Relaxed crystal structures

VI2Br (C2/m), relaxed in r2SCAN+rVV10:
{"group": "C2/m", "cell": {"a": 6.971, "b": 11.415, "c": 7.04, "beta": 109.56}, "sites": [["V", "4g", 0, 0.1662, 0], ["I", "8j", 0.2468, 0.1745, 0.7603], ["Br", "4i", 0.2082, 0, 0.2209]]}

VOBr (Pmmn), relaxed in r2SCAN+rVV10:
{"group": "Pmmn", "origin": 2, "cell": {"a": 3.753, "b": 3.406, "c": 8.395}, "sites": [["V", "2a", 0.25, 0.25, 0.1065], ["O", "2b", 0.25, 0.75, 0.9585], ["Br", "2b", 0.25, 0.75, 0.3264]]}

VOBr2 (C2), relaxed in r2SCAN+rVV10:
{"group": "C2", "cell": {"a": 13.167, "b": 3.727, "c": 7.167, "beta": 105.8}, "sites": [["V", "4c", -0.0001, 0.066, 0.2465], ["O", "4c", -0.0002, 0.5028, 0.2464], ["Br", "4c", 0.1411, -0.009, 0.0709], ["Br", "4c", 0.1377, -0.0083, 0.5685]]}

VS2Br2 (C2/m), relaxed in r2SCAN+rVV10:
{"group": "C2/m", "cell": {"a": 6.468, "b": 11.276, "c": 6.796, "beta": 110.41}, "sites": [["V", "4g", 0, 0.1334, 0], ["S", "4i", 0.3083, 0, 0.116], ["S", "4i", 0.1255, 0, 0.2979], ["Br", "8j", 0.2672, 0.2928, 0.2346]]}

VS2Br2 (C2/m), relaxed in r2SCAN+rVV10:
{"group": "C2/m", "cell": {"a": 6.48, "b": 11.455, "c": 6.779, "beta": 110.01}, "sites": [["V", "4g", 0, 0.1393, 0], ["S", "4i", 0.3007, 0, 0.1074], ["S", "4i", 0.1216, 0, 0.2935], ["Br", "8j", 0.2688, 0.2907, 0.2373]]}

VN2Br2 (Immm), relaxed in r2SCAN+rVV10:
{"group": "Immm", "cell": {"a": 5.145, "b": 3.679, "c": 11.389}, "sites": [["V", "2a", 0, 0, 0], ["N", "4e", 0.3916, 0, 0], ["Br", "4j", 0, 0.5, 0.1569]]}

VN2Br2 (Immm), relaxed in HSE06+D3:
{"group": "Immm", "cell": {"a": 5.221, "b": 3.686, "c": 11.173}, "sites": [["V", "2a", 0, 0, 0], ["N", "4e", 0.3949, 0, 0], ["Br", "4j", 0, 0.5, 0.1589]]}

VN4Br2 (I4/mmm), relaxed in r2SCAN+rVV10:
{"group": "I4/mmm", "cell": {"a": 5.278, "c": 9.223}, "sites": [["V", "2a", 0, 0, 0], ["N", "8i", 0.3953, 0, 0], ["Br", "4e", 0, 0, 0.2673]]}

VN2Cl2 (Immm), relaxed in r2SCAN+rVV10:
{"group": "Immm", "cell": {"a": 5.166, "b": 3.491, "c": 10.368}, "sites": [["V", "2a", 0, 0, 0], ["N", "4e", 0.3923, 0, 0], ["Cl", "4j", 0, 0.5, 0.1608]]}

VNBr2 (C2/m), relaxed in r2SCAN+rVV10:
{"group": "C2/m", "cell": {"a": 15.973, "b": 3.685, "c": 9.193, "beta": 137.9}, "sites": [["V", "4i", 0.1937, 0, 0.1009], ["N", "4i", 0.0441, 0, 0.0227], ["Br", "4i", 0.605, 0, 0.8114], ["Br", "4i", 0.7934, 0, 0.3825]]}

VNBr2 (C2/m), relaxed in HSE06+D3:
{"group": "C2/m", "cell": {"a": 16.057, "b": 3.691, "c": 9.14, "beta": 138.71}, "sites": [["V", "4i", 0.1978, 0, 0.1017], ["N", "4i", 0.0425, 0, 0.021], ["Br", "4i", 0.6019, 0, 0.8054], ["Br", "4i", 0.7931, 0, 0.3851]]}

VBr2 (P-3m1), relaxed in HSE06+D3:
{"group": "P-3m1", "cell": {"a": 3.721, "c": 6.061}, "sites": [["V", "1a", 0, 0, 0], ["Br", "2d", "1/3", "2/3", 0.2463]]}

VNBr2 (Imm2), relaxed in r2SCAN+rVV10:
{"group": "Imm2", "cell": {"a": 3.533, "b": 12.449, "c": 3.885}, "sites": [["V", "2a", 0, 0, 0.094], ["N", "2a", 0, 0, 0.4977], ["Br", "4d", 0, 0.6422, 0.501]]}

VNBr2 (Cmc21), no spin, relaxed in r2SCAN+rVV10:
{"group": "Cmc2_1", "cell": {"a": 12.815, "b": 6.966, "c": 5.093}, "sites": [["V", "4a", 0, 0.134, 0], ["N", "4a", 0, -0.0826, 0.1703], ["Br", "8b", 0.1485, 0.3017, 0.0966]]}

VNBr2 (Pmmn), relaxed in r2SCAN+rVV10:
{"group": "Pmmn", "origin": 2, "cell": {"a": 15.571, "b": 3.661, "c": 7.491}, "sites": [["V", "4f", 0.0909, 0.25, 0.873], ["N", "4f", 0.2135, 0.25, 0.8836], ["Br", "4f", 0.9191, 0.25, 0.8761], ["Br", "4f", 0.9102, 0.25, 0.3639]]}
